Relaxed surfaces of CAl2S2Mg (P-3m1)

Miller indices refer to the conventional cell with roughly a = 3.5 Å, c = 9.3 Å. A slab's termination, or an adsorbate's site, needn't be the most stable one. Unless it was free, the lattice is the bulk crystal's, which may come from another functional.

A (11-21) slab (28 Al, 14 C, 14 Mg and 28 S atoms), relaxed in r2SCAN+rVV10 with the first 30 atoms held:
84
Lattice="5.945 0 0 0 18.6149 0 0 0 26.1272" pbc="T T F"
S 1.982 2.427 11.107
S 4.954 11.734 11.107
Mg 0 3.863 11.377
Mg 2.972 13.17 11.377
S 3.963 5.298 11.646
S 0.991 14.606 11.646
Al 3.963 7.401 12.041
Al 0.991 16.708 12.041
C 0 8.358 12.22
C 2.972 17.666 12.22
Al 4.954 0.008 12.4
Al 1.982 9.316 12.4
S 4.954 2.11 12.794
S 1.982 11.418 12.794
Mg 2.972 3.546 13.064
Mg 0 12.854 13.064
S 0.991 4.982 13.333
S 3.963 14.289 13.333
Al 0.991 7.084 13.727
Al 3.963 16.392 13.727
C 2.972 8.042 13.907
C 0 17.349 13.907
Al 4.954 8.999 14.087
Al 1.982 18.307 14.087
S 1.982 1.794 14.481
S 4.954 11.101 14.481
Mg 0 3.23 14.75
Mg 2.972 12.537 14.75
S 3.963 4.666 15.02
S 0.991 13.973 15.02
S 1.933 3.224 7.424
S 4.221 6.37 7.409
S 5.158 12.593 7.398
S 1.299 15.556 7.419
Mg 0.13 4.838 7.722
Mg 3.132 13.866 7.83
Al 4.514 8.469 8.178
Al 1.583 17.502 8.425
Al 4.495 0.741 8.923
Al 2.332 9.623 9.023
Al 5.851 11.234 8.988
Al 1.026 2.045 9.063
S 4.844 2.988 9.084
Mg 3.155 4.901 9.191
C 0.141 9.234 9.188
S 2.056 11.981 9.152
Mg 0.225 14.219 9.191
C 0.331 0.132 9.298
C 3.119 18.196 9.265
S 0.979 5.751 9.8
S 3.981 14.919 9.838
Al 1.023 7.867 10.45
Al 4.09 17.044 10.461
Al 1.994 0.171 10.789
C 2.953 8.676 10.79
C 0.031 17.99 10.774
Al 4.871 9.511 10.874
Al 3.951 6.921 15.338
Al 1.074 16.197 15.253
C 2.992 17.031 15.337
C 5.914 7.717 15.353
Al 1.855 8.663 15.666
Al 4.922 17.84 15.677
S 4.966 1.342 16.327
S 1.964 10.788 16.289
C 5.614 6.96 16.829
Mg 2.79 2.192 16.936
C 2.826 7.511 16.862
Mg 5.72 11.488 16.936
C 5.804 16.473 16.939
S 1.101 4.105 17.043
S 3.889 13.726 16.975
Al 4.919 5.047 17.064
Al 0.094 14.473 17.139
Al 3.613 16.084 17.104
Al 1.45 6.351 17.204
Al 4.362 8.206 17.703
Al 1.431 17.239 17.949
Mg 2.813 11.841 18.297
Mg 5.815 2.254 18.405
S 1.724 0.723 18.719
S 4.012 3.868 18.703
S 4.646 10.151 18.708
S 0.786 13.114 18.729

A (11-21) slab (14 Al, 7 C, 7 Mg and 14 S atoms), relaxed in r2SCAN+rVV10 with the first 15 atoms held:
42
Lattice="5.945 0 0 2.9725 9.3074 0 0 0 25.9475" pbc="T T F"
S 1.982 2.427 11.107
Mg 5.945 3.863 11.377
S 3.963 5.298 11.646
Al 3.963 7.401 12.041
C 5.945 8.358 12.22
Al 4.954 0.008 12.4
S 4.954 2.11 12.794
Mg 2.972 3.546 13.064
S 6.936 4.982 13.333
Al 6.936 7.084 13.727
C 2.972 8.042 13.907
Al 4.954 8.999 14.087
S 1.982 1.794 14.481
Mg 5.945 3.23 14.75
S 3.963 4.666 15.02
S 1.874 3.145 7.39
S 4.078 6.253 7.42
Mg 6.019 4.776 7.723
Al 4.494 8.17 8.441
Al 4.462 0.7 8.903
Al 0.992 2.015 9.069
S 4.808 2.938 9.077
Mg 3.102 4.748 9.229
C 0.301 0.122 9.31
C 6.063 8.84 9.252
S 6.908 5.608 9.81
Al 7.051 7.725 10.477
Al 1.99 0.163 10.786
C 2.991 8.673 10.777
Al 4.036 6.885 15.264
C 5.951 7.723 15.333
Al 7.888 8.511 15.686
S 4.956 1.326 16.284
C 2.789 7.118 16.937
Mg 2.734 1.932 16.974
S 6.768 4.427 16.979
Al 2.988 5.093 17.096
Al 6.534 6.785 17.113
Al 4.311 7.911 17.983
Mg 5.746 2.488 18.283
S 1.508 0.717 18.734
S 3.655 3.665 18.656

A (11-22) slab (14 Al, 7 C, 7 Mg and 14 S atoms), relaxed in r2SCAN+rVV10 with the first 18 atoms held:
42
Lattice="5.945 0 0 0 9.7706 0 0 0 26.4898" pbc="T T F"
S 1.982 1.709 11.125
Al 0.991 7.05 11.296
Mg 0 3.077 11.638
C 2.972 7.962 11.638
Al 4.954 8.874 11.98
S 3.963 4.444 12.151
S 4.954 1.106 12.732
Al 3.963 6.447 12.903
Mg 2.972 2.474 13.245
C 0 7.359 13.245
Al 1.982 8.271 13.587
S 0.991 3.842 13.758
S 1.982 0.503 14.338
Al 0.991 5.844 14.509
Mg 0 1.871 14.852
C 2.972 6.756 14.852
Al 4.954 7.668 15.194
S 3.963 3.239 15.365
S 2.152 3.22 7.577
Mg 0.207 4.532 8.195
S 4.205 6.051 8.2
Al 2.863 1.611 8.883
C 3.385 9.537 9.034
S 5.036 2.538 9.232
Al 5.154 0.349 9.498
Al 4.203 7.821 9.512
Mg 3.2 4.43 9.702
C 0.085 8.587 10.312
S 0.999 5.084 10.405
Al 2.058 9.294 10.449
Al 3.887 5.424 16.041
S 4.946 9.634 16.085
C 5.86 6.131 16.178
Mg 2.745 0.518 16.788
Al 0.791 4.599 16.992
Al 1.742 6.897 16.978
S 0.909 2.409 17.258
C 2.559 5.181 17.456
Al 3.082 3.337 17.607
Mg 5.738 0.416 18.295
S 1.74 8.667 18.29
S 3.793 1.728 18.913
